Relaxed surfaces of NdRuGeF (P4/nmm)

Miller indices refer to the conventional cell with roughly a = 4.2 Å, c = 8.0 Å. A slab's termination, or an adsorbate's site, needn't be the most stable one. Unless it was free, the lattice is the bulk crystal's, which may come from another functional.

A (001) slab (4 F, 4 Ge, 4 Nd and 4 Ru atoms), relaxed in r2SCAN with the first 5 atoms held:
16
Lattice="4.2278 0 0 0 4.2278 0 0 0 29.6583" pbc="T T F"
Ge 1.057 1.057 12.855
Nd 3.171 3.171 14.107
F 3.171 1.057 15.551
F 1.057 3.171 15.551
Nd 1.057 1.057 16.994
F 3.171 1.057 7.898
F 1.057 3.171 7.898
Nd 1.057 1.057 8.761
Ge 3.171 3.171 10.564
Ru 3.171 1.057 11.682
Ru 1.057 3.171 11.682
Ge 3.171 3.171 18.273
Ru 3.171 1.057 19.499
Ru 1.057 3.171 19.499
Ge 1.057 1.057 20.815
Nd 3.171 3.171 21.604

A (101) slab (6 F, 6 Ge, 6 Nd and 6 Ru atoms), relaxed in r2SCAN:
24
Lattice="4.2278 0 0 0 8.8641 0 0 0 25.9538" pbc="T T F"
Ge 1.057 5.368 7.749
Ru 3.171 6.254 8.38
F 1.057 1.74 8.491
Nd 3.171 3.12 9.097
Nd 1.057 8.434 9.597
F 3.171 0.839 10.11
Ru 1.057 5.332 10.181
Ge 3.171 6.412 10.801
Ge 1.057 3.252 11.483
Ru 3.171 4.306 12.029
F 1.057 8.79 12.026
Nd 3.171 1.167 12.775
Nd 1.057 6.479 13.179
Ru 1.057 3.34 13.925
F 3.171 7.72 13.928
Ge 3.171 4.394 14.47
Ge 1.057 1.234 15.152
Ru 3.171 2.314 15.773
F 1.057 6.807 15.844
Nd 3.171 8.076 16.357
Nd 1.057 4.526 16.857
F 3.171 5.906 17.463
Ru 1.057 1.391 17.574
Ge 3.171 2.278 18.205

A (213) slab (14 F, 14 Ge, 14 Nd and 14 Ru atoms), relaxed in r2SCAN:
56
Lattice="9.4536 0 0 -1.8907 9.637 0 0 0 25.4554" pbc="T T F"
Ru 7.519 1.631 7.798
Ge 5.283 2.518 7.77
F 6.109 6.436 7.871
Nd 7.89 4.498 8.091
Ge 2.313 0.499 8.418
F -0.646 6.823 8.52
Ru 0.446 1.925 8.688
Nd 7.133 8.484 8.725
Ru 3.349 2.519 9.157
Ge 1.46 4.094 9.22
F 2.604 7.46 9.381
Nd 4.311 5.633 9.479
Nd 5.16 0.091 9.967
Ru 6.16 3.158 9.981
F 5.183 7.994 10.027
Ge 8.03 1.538 10.159
Nd 0.596 6.786 10.668
Ru -0.432 3.702 10.809
Ge 7.119 5.242 10.929
F -1.34 8.465 10.895
Ge 4.237 2.699 11.447
Nd 1.428 1.148 11.526
Ru 2.35 4.199 11.541
F 1.394 9.024 11.541
Ru 5.179 4.761 12.295
F 4.16 9.542 12.306
Ge 3.28 6.273 12.406
Nd 6.114 7.837 12.474
Nd 7.121 2.179 12.981
Ge 0.502 3.743 13.05
F 9.075 0.473 13.15
Ru 8.057 5.255 13.16
F 2.387 0.991 13.915
Ru 1.431 5.816 13.915
Nd 2.354 8.868 13.93
Ge -0.456 7.316 14.008
Ge 6.116 4.774 14.527
F 5.121 1.55 14.56
Ru 4.213 6.313 14.647
Nd 3.186 3.23 14.788
Ge 5.205 8.478 15.296
F 8.052 2.022 15.428
Nd 0.512 0.288 15.488
Ru 7.075 6.858 15.475
Nd -0.529 4.382 15.976
F 1.178 2.556 16.075
Ge 2.321 5.921 16.236
Ru 0.432 7.497 16.298
Nd 6.102 1.532 16.731
Ru 3.335 8.091 16.767
F 4.427 3.193 16.935
Ge 1.468 9.516 17.038
Nd 5.345 5.518 17.365
F 7.126 3.579 17.585
Ge 7.952 7.498 17.686
Ru 5.716 8.385 17.658

A (112) slab (10 F, 10 Ge, 10 Nd and 10 Ru atoms), relaxed in r2SCAN:
40
Lattice="5.979 0 0 0 9.8207 0 0 0 25.9178" pbc="T T F"
Ge 0 7.755 7.652
Nd 2.989 3.187 8.181
Ru 1.649 6.154 8.245
Ru 4.33 6.154 8.245
F 1.62 1.103 8.291
F 4.359 1.103 8.291
Ge 0 4.337 8.514
Nd 2.989 8.96 8.743
Nd 0 1.456 10.116
Ge 2.989 6.224 10.271
Ru 1.46 4.29 10.508
Ru 4.519 4.29 10.508
F 1.434 9.234 10.614
F 4.545 9.234 10.614
Nd 0 7.118 10.849
Ge 2.989 2.438 11.082
Ge 0 4.37 12.469
Nd 2.989 9.464 12.693
Ru 1.482 2.54 12.959
Ru 4.497 2.54 12.959
F 1.42 7.451 12.959
F 4.559 7.451 12.959
Nd 2.989 5.438 13.225
Ge 0 0.711 13.449
Ge 2.989 2.643 14.836
Nd 0 7.784 15.069
F 1.434 5.667 15.304
F 4.545 5.667 15.304
Ru 1.46 0.791 15.41
Ru 4.519 0.791 15.41
Ge 2.989 8.677 15.647
Nd 0 3.625 15.802
Nd 2.989 5.941 17.174
Ge 0 0.743 17.404
F 1.62 3.978 17.626
F 4.359 3.978 17.626
Nd 2.989 1.894 17.737
Ru 1.649 8.747 17.672
Ru 4.33 8.747 17.672
Ge 0 7.147 18.266

A (214) slab (16 F, 16 Ge, 16 Nd and 16 Ru atoms), relaxed in r2SCAN with the first 24 atoms held:
64
Lattice="9.4536 0 0 3.7814 10.8579 0 0 0 26.7244" pbc="T T F"
F 8.036 3.46 11.83
Ru 9.926 8.889 11.83
Ge 11.817 7.37 11.987
Nd 9.926 1.766 12.157
Nd 8.981 5.813 12.181
Ge 7.09 0.209 12.351
F 10.872 4.119 12.508
Ru 12.762 9.548 12.508
F 4.254 4.777 13.187
Ru 6.145 10.206 13.187
Ge 8.036 8.687 13.344
Nd 6.145 3.083 13.514
Nd 5.199 7.13 13.538
Ge 3.309 1.526 13.708
Ru 5.199 0.007 13.865
F 7.09 5.436 13.865
Ru 8.036 0.665 14.543
F 9.926 6.094 14.543
Ge 4.254 10.004 14.7
Nd 2.363 4.4 14.87
Nd 10.872 8.447 14.894
Ge 8.981 2.843 15.065
Ru 1.418 1.324 15.222
F 3.309 6.753 15.222
F 3.955 9.936 7.779
Ge 3.388 6.641 8.348
Nd 5.949 8.809 8.271
Ru 5.643 5.866 8.433
F 3.297 0.015 8.468
F 6.231 1.075 9.128
Ge 9.868 4.823 9.168
Ru 8.016 6.291 9.258
Nd 11.859 10.12 9.473
Ge 9.065 8.461 9.571
Nd 7.136 3.267 9.654
Ru 10.932 6.882 9.73
F 8.804 1.548 9.907
Nd 4.201 0.539 10.507
Ru 4.27 7.571 10.451
F 2.524 2.285 10.634
Ge 6.158 6.041 10.791
Nd 3.25 4.591 10.877
F 5.171 2.835 11.015
Ge 5.195 9.767 11.03
Ru 7.143 8.28 11.134
Ru 4.221 1.921 15.929
F 6.145 7.279 15.894
Ge 6.118 0.371 16.112
Ge 5.206 4.144 16.248
Nd 8.079 5.623 16.168
Nd 7.086 9.68 16.184
F 8.742 7.905 16.454
Ru 7.1 2.594 16.647
Nd 8.992 0.275 17.331
Ru 9.917 3.369 17.316
Nd 4.257 7.083 17.356
F 12.104 8.761 17.363
Ge 2.323 1.773 17.51
Ru 3.307 4.045 17.74
Ge 10.89 5.47 17.838
F 5.517 8.952 17.933
Ru 5.807 4.495 18.577
Ge 8.029 3.538 18.741
Nd 5.217 1.971 18.753

A (102) slab (8 F, 8 Ge, 8 Nd and 8 Ru atoms), relaxed in r2SCAN with the first 11 atoms held:
32
Lattice="4.2278 0 0 0 11.4976 0 0 0 27.8611" pbc="T T F"
F 1.057 5.587 12.939
Ru 1.057 11.336 12.939
Nd 1.057 3.054 13.31
Ge 1.057 8.968 13.49
Ge 3.171 0.651 13.821
Nd 3.171 6.565 14.001
F 3.171 4.032 14.372
Ru 3.171 9.781 14.372
F 1.057 2.478 15.804
Ru 1.057 8.226 15.804
Nd 1.057 11.443 16.175
Ge 1.057 4.158 7.818
Nd 3.171 1.839 8.485
Ru 3.171 4.606 8.83
Ru 1.057 2.967 10.115
F 1.057 8.464 10.137
Ge 1.057 0.476 10.53
Nd 1.057 6.136 10.527
Ge 3.171 3.745 11.095
Nd 3.171 9.615 11.228
F 3.171 7.096 11.448
Ru 3.171 1.335 11.462
Ge 1.057 5.811 16.167
Nd 3.171 3.562 16.725
Ge 3.171 8.977 16.664
F 3.171 1.164 17.01
Ru 3.171 6.604 17.207
F 1.057 10.794 18.417
Ru 1.057 5.556 18.573
Nd 1.057 8.596 19.114
Ge 3.171 5.524 19.55
F 3.171 8.854 20.063

A (214) slab (16 F, 16 Ge, 16 Nd and 16 Ru atoms), relaxed in r2SCAN:
64
Lattice="9.4536 0 0 3.7814 10.8579 0 0 0 26.3974" pbc="T T F"
Ge 9.099 8.129 7.967
Nd 11.911 9.906 8.041
F 8.966 1.271 8.108
Ru 11.28 7.073 8.174
F 2.397 2.411 8.81
Ge 6.1 6.102 8.841
Ru 4.233 7.542 8.932
Ge 5.293 9.732 9.216
Ru 7.155 8.174 9.35
Nd 4.175 0.522 9.391
Nd 3.347 4.515 9.437
F 5.042 2.844 9.503
Ru 9.935 8.898 10.117
Nd 9.858 1.832 10.158
F 8.209 3.613 10.237
Nd 8.955 5.946 10.476
Ge 11.841 7.352 10.503
Ge 7.077 0.245 10.668
F 10.802 4.149 10.715
Ru 3.362 9.596 10.815
Ru 6.128 10.269 11.46
F 4.355 4.804 11.575
Ge 7.999 8.723 11.616
Nd 6.249 3.087 11.662
Nd 5.234 7.192 11.885
Ge 3.273 1.61 12.057
F 7.075 5.436 12.129
Ru 5.167 0.046 12.162
F 9.818 6.05 12.793
Ru 8.049 0.664 12.853
Ge 4.26 10.032 13.026
Nd 2.367 4.434 13.231
Nd 10.868 8.414 13.167
Ge 8.975 2.815 13.371
Ru 1.405 1.325 13.544
F 3.417 6.797 13.604
Ru 4.287 1.943 14.235
Ge 6.181 0.379 14.34
F 6.16 7.411 14.268
Nd 8.001 5.655 14.513
Nd 6.986 9.76 14.736
Ge 5.236 4.124 14.781
F 8.88 8.043 14.822
Ru 7.107 2.578 14.937
Ru 9.873 3.252 15.583
Ge 2.377 1.744 15.73
F 11.887 8.698 15.682
Ge 10.848 5.495 15.894
Nd 4.28 6.902 15.921
Nd 9.049 0.157 16.239
F 5.026 9.234 16.16
Ru 3.3 3.949 16.281
F 8.193 10.003 16.894
Nd 5.279 1.467 17.006
Ru 6.08 4.673 17.048
Nd 9.888 8.332 16.96
Ge 7.942 3.115 17.182
Ru 9.002 5.306 17.466
Ge 7.135 6.745 17.557
F 10.838 10.436 17.587
Ru 11.409 5.774 18.224
F 0.488 0.718 18.289
Nd 1.324 2.941 18.356
Ge 4.136 4.718 18.43

A (215) slab (18 F, 18 Ge, 18 Nd and 18 Ru atoms), relaxed in r2SCAN with the first 29 atoms held:
72
Lattice="9.4536 0 0 0 12.2502 0 0 0 27.6331" pbc="T T F"
Ge 3.309 2.739 11.733
Ge 4.254 11.275 11.78
Ru 5.199 1.246 12.057
F 0.473 7.371 12.057
Nd 1.418 9.748 12.146
Nd 2.363 5.724 12.57
Ru 8.036 1.976 12.658
F 3.309 8.101 12.658
Ge 8.981 4.198 12.935
Ge 0.473 0.484 12.983
Ru 1.418 2.705 13.26
F 6.145 8.83 13.26
Nd 7.09 11.208 13.348
Nd 8.036 7.183 13.772
Ru 4.254 3.435 13.861
F 8.981 9.56 13.861
Ge 5.199 5.657 14.138
Ge 6.145 1.943 14.185
Ru 7.09 4.164 14.462
F 2.363 10.29 14.462
Nd 3.309 0.416 14.551
Nd 4.254 8.642 14.975
Ru 0.473 4.894 15.063
F 5.199 11.019 15.063
Ge 1.418 7.116 15.34
Ge 2.363 3.402 15.388
Ru 3.309 5.624 15.665
F 8.036 11.749 15.665
Nd 8.981 1.875 15.753
Nd 7.987 11.721 8.014
Ge 5.196 10.092 8.215
Ru 7.427 9.217 8.48
Ru 0.472 9.789 9.243
Ge 1.4 12.099 9.192
Nd 4.244 1.035 9.256
Ge 2.337 8.355 9.303
F 8.03 4.72 9.616
Ru 3.29 10.509 9.585
Nd 9.02 6.801 9.974
Ru 6.141 11.321 10.187
F 1.268 5.21 10.257
Ge 7.085 1.384 10.443
Nd 0.386 2.899 10.392
Ge 8.04 9.824 10.745
Ru 8.979 12.084 10.818
F 4.47 6.06 10.962
Nd 5.15 8.353 10.993
Ru 2.337 0.493 11.42
F 7.083 6.725 11.373
Nd 6.156 4.316 11.477
F 1.245 0.081 16.027
Nd 0.52 10.029 16.129
Ru 6.095 6.359 16.26
Ge 7.092 8.614 16.365
Ge 8.019 4.894 16.529
F 4.435 0.903 16.774
Ru 8.963 7.106 16.874
Nd 6.125 11.473 17.176
Nd 5.198 3.177 17.287
F 6.994 1.447 17.433
Ru 2.31 7.861 17.519
F 0.392 2.485 17.83
Ge 4.196 6.36 17.811
Ru 5.235 8.538 17.929
Ge 3.36 9.98 17.859
Nd 1.375 4.517 18.2
F 3.297 3.282 18.603
Ru 7.605 9.025 18.705
Ge 0.4 8.256 18.861
F 6.177 4.038 19.182
Nd 7.278 6.119 19.186
F 9.254 5.039 19.799

A (001) slab (8 F, 8 Ge, 8 Nd and 8 Ru atoms), relaxed in r2SCAN:
32
Lattice="5.979 0 0 0 5.979 0 0 0 31.1017" pbc="T T F"
F 2.989 1.495 7.87
F 2.989 4.484 7.87
Nd 1.783 0 9.157
Nd 4.196 2.989 9.157
Ge 4.623 0 10.411
Ge 1.356 2.989 10.411
Ru 2.989 1.495 11.511
Ru 2.989 4.484 11.511
Ru 0 1.495 11.738
Ru 0 4.484 11.738
Ge 1.571 0 12.826
Ge 4.408 2.989 12.826
Nd 4.533 0 14.095
Nd 1.446 2.989 14.095
F 0 1.495 15.509
F 0 4.484 15.509
F 2.989 1.495 15.592
F 2.989 4.484 15.592
Nd 1.544 0 17.007
Nd 4.435 2.989 17.007
Ge 4.561 0 18.276
Ge 1.418 2.989 18.276
Ru 2.989 1.495 19.363
Ru 2.989 4.484 19.363
Ru 0 1.495 19.59
Ru 0 4.484 19.59
Ge 1.633 0 20.69
Ge 4.346 2.989 20.69
Nd 4.772 0 21.944
Nd 1.207 2.989 21.944
F 0 1.495 23.232
F 0 4.484 23.232

A (103) slab (10 F, 10 Ge, 10 Nd and 10 Ru atoms), relaxed in r2SCAN with the first 20 atoms held:
40
Lattice="4.2278 0 0 0 14.8851 0 0 0 28.7124" pbc="T T F"
F 3.171 5.216 12.101
Ru 1.057 12.659 12.101
Nd 3.171 7.773 12.225
Ge 1.057 10.23 12.186
Nd 1.057 0.858 13.084
Ge 3.171 13.286 13.123
F 1.057 3.415 13.208
Ru 3.171 10.857 13.208
F 3.171 1.614 14.314
Ru 1.057 9.056 14.314
Nd 3.171 4.17 14.437
Ge 1.057 6.627 14.398
Ge 3.171 9.684 15.336
Nd 1.057 12.141 15.297
Ru 3.171 7.255 15.42
F 1.057 14.697 15.42
Ru 1.057 5.454 16.527
F 3.171 12.896 16.527
Ge 1.057 3.025 16.611
Nd 3.171 0.568 16.65
Ge 1.057 3.16 7.961
Nd 3.171 0.741 8.094
Ru 3.171 3.305 9.068
Ge 1.057 13.791 9.816
Ru 1.057 1.409 9.96
Nd 3.171 11.57 10.304
Nd 1.057 4.476 10.929
Ru 3.171 14.436 10.942
F 1.057 6.844 11.002
Ge 3.171 1.979 11.063
F 1.057 11.001 17.331
Ge 3.171 6.013 17.478
Ru 3.171 3.578 17.634
Nd 1.057 8.766 17.878
Ru 1.057 1.869 18.717
F 3.171 9.211 18.656
Ge 3.171 2.109 19.639
F 1.057 7.33 19.731
Nd 1.057 5.069 19.818
F 3.171 5.169 20.811

A (203) slab (14 F, 14 Ge, 14 Nd and 14 Ru atoms), relaxed in r2SCAN with the first 21 atoms held:
56
Lattice="4.2278 0 0 0 20.0912 0 0 0 28.5728" pbc="T T F"
F 1.057 7.062 12.616
Ge 3.171 13.682 12.553
F 3.171 17.107 12.616
Ge 1.057 10.487 12.678
Nd 1.057 4.608 13.344
Ru 1.057 1.372 13.435
Ru 3.171 11.417 13.435
Nd 3.171 8.181 13.527
Ge 3.171 2.302 14.192
F 3.171 5.727 14.255
F 1.057 15.773 14.255
Ge 1.057 19.198 14.318
Nd 1.057 13.319 14.983
Ru 3.171 0.037 15.075
Ru 1.057 10.083 15.075
Nd 3.171 16.892 15.166
Ge 3.171 11.013 15.832
F 1.057 4.393 15.894
F 3.171 14.438 15.894
Ge 1.057 7.818 15.957
Nd 1.057 1.939 16.623
Ge 1.057 4.989 7.76
Nd 3.171 2.762 8.738
Ru 3.171 5.547 8.713
F 1.057 9.593 9.44
Ge 1.057 13.276 9.379
Nd 1.057 7.279 10.122
Ru 1.057 4.083 10.201
Ru 3.171 14.026 10.167
Nd 3.171 10.832 10.313
F 3.171 8.392 10.929
Ge 1.057 1.669 10.96
Ge 3.171 4.991 11.065
F 1.057 18.186 11.092
Ru 3.171 2.651 11.76
Ru 1.057 12.758 11.766
Nd 1.057 15.922 11.808
Nd 3.171 19.512 11.977
Nd 3.171 5.571 16.711
Ru 3.171 8.746 16.748
Ru 1.057 18.726 16.693
F 3.171 3.238 17.275
Ge 1.057 16.408 17.427
Ge 3.171 19.615 17.444
F 1.057 13.117 17.685
Nd 1.057 10.689 18.216
Ru 1.057 7.482 18.344
Nd 3.171 14.295 18.316
Ru 3.171 17.352 18.338
F 1.057 1.583 18.919
Ge 3.171 8.238 19.132
F 3.171 11.956 19.075
Ru 1.057 16.534 19.848
Nd 1.057 19.601 19.934
Ge 3.171 16.638 20.82
F 3.171 20.003 20.832

A (113) slab (24 F, 24 Ge, 24 Nd and 24 Ru atoms), relaxed in r2SCAN:
96
Lattice="11.958 0 0 2.9895 11.8799 0 0 0 27.2831" pbc="T T F"
F 7.275 0.367 7.884
F 10.648 0.358 7.881
Nd 2.991 2.928 8.048
Nd 8.965 1.949 8.086
Ge 11.79 6.841 8.448
Ge 6.147 6.862 8.485
Ge 6.031 3.282 8.731
Ge 11.904 3.278 8.729
Ru 7.658 5.079 8.761
Ru 10.272 5.077 8.755
Ru 1.496 5.191 8.84
Ru 4.487 5.194 8.845
F 4.3 9.76 9.728
Nd 8.976 7.752 9.843
F 13.529 9.717 9.821
F 7.676 9.797 9.766
Nd 2.977 7.748 9.85
F 10.361 9.75 9.854
Nd 9.08 11.841 9.866
Nd 14.832 11.822 9.852
Ge 2.994 0.885 10.6
Ru 1.46 2.809 10.589
Ru 4.52 2.812 10.596
Ru 7.452 2.858 10.676
Ru 10.481 2.854 10.669
Ge 2.99 4.766 10.74
Ge 8.961 0.923 10.828
Ge 8.967 4.791 10.799
Nd 5.965 5.529 11.514
Nd 11.971 5.506 11.512
Nd 5.989 9.787 11.577
F 10.54 7.626 11.742
F 13.38 7.629 11.724
F 4.549 7.655 11.708
F 7.405 7.653 11.733
Nd 11.945 9.743 11.699
Ru 1.519 0.527 12.55
Ge 5.949 2.433 12.533
Ge 11.987 2.426 12.526
Ru 4.472 0.531 12.562
Ru 10.479 0.544 12.646
Ru 7.447 0.549 12.659
Ge 2.998 10.5 12.746
Ge 8.959 10.502 12.819
Nd 2.988 3.399 13.479
Nd 8.969 3.378 13.504
F 1.411 5.423 13.625
F 4.569 5.425 13.625
F 7.389 5.389 13.658
F 10.547 5.391 13.658
Nd 2.989 7.436 13.779
Nd 8.97 7.415 13.804
Ge 2.998 0.312 14.464
Ge 8.96 0.314 14.537
Ru 4.511 10.265 14.624
Ru 13.437 10.27 14.637
Ge 6.009 8.381 14.75
Ru 7.486 10.284 14.721
Ru 10.439 10.287 14.733
Ge 11.929 8.388 14.757
F 1.418 3.188 15.541
Nd 11.971 1.071 15.584
F 4.553 3.161 15.55
F 7.409 3.159 15.575
F 10.536 3.185 15.56
Nd 5.969 1.027 15.706
Nd 5.993 5.286 15.769
Nd 11.945 5.309 15.771
Ge 2.991 6.023 16.484
Ge 8.968 6.048 16.543
Ge 2.997 9.891 16.455
Ru 4.506 7.956 16.607
Ru 13.435 7.96 16.614
Ru 7.438 8.003 16.688
Ru 10.498 8.005 16.694
Ge 8.964 9.929 16.683
F 1.597 1.064 17.429
Nd 2.982 3.062 17.44
Nd 8.981 3.066 17.433
Nd 5.868 10.853 17.417
Nd 12.073 10.872 17.431
F 4.282 1.017 17.517
F 10.387 1.097 17.462
F 7.657 1.054 17.555
Ru 7.471 5.62 18.438
Ru 10.462 5.623 18.443
Ru 1.686 5.738 18.528
Ru 4.3 5.735 18.522
Ge 5.927 7.532 18.552
Ge 12.012 7.536 18.554
Ge 5.811 3.953 18.798
Ge 12.126 3.973 18.835
Nd 8.967 7.887 19.235
Nd 2.993 8.865 19.197
F 4.683 10.447 19.399
F 13.268 10.457 19.402
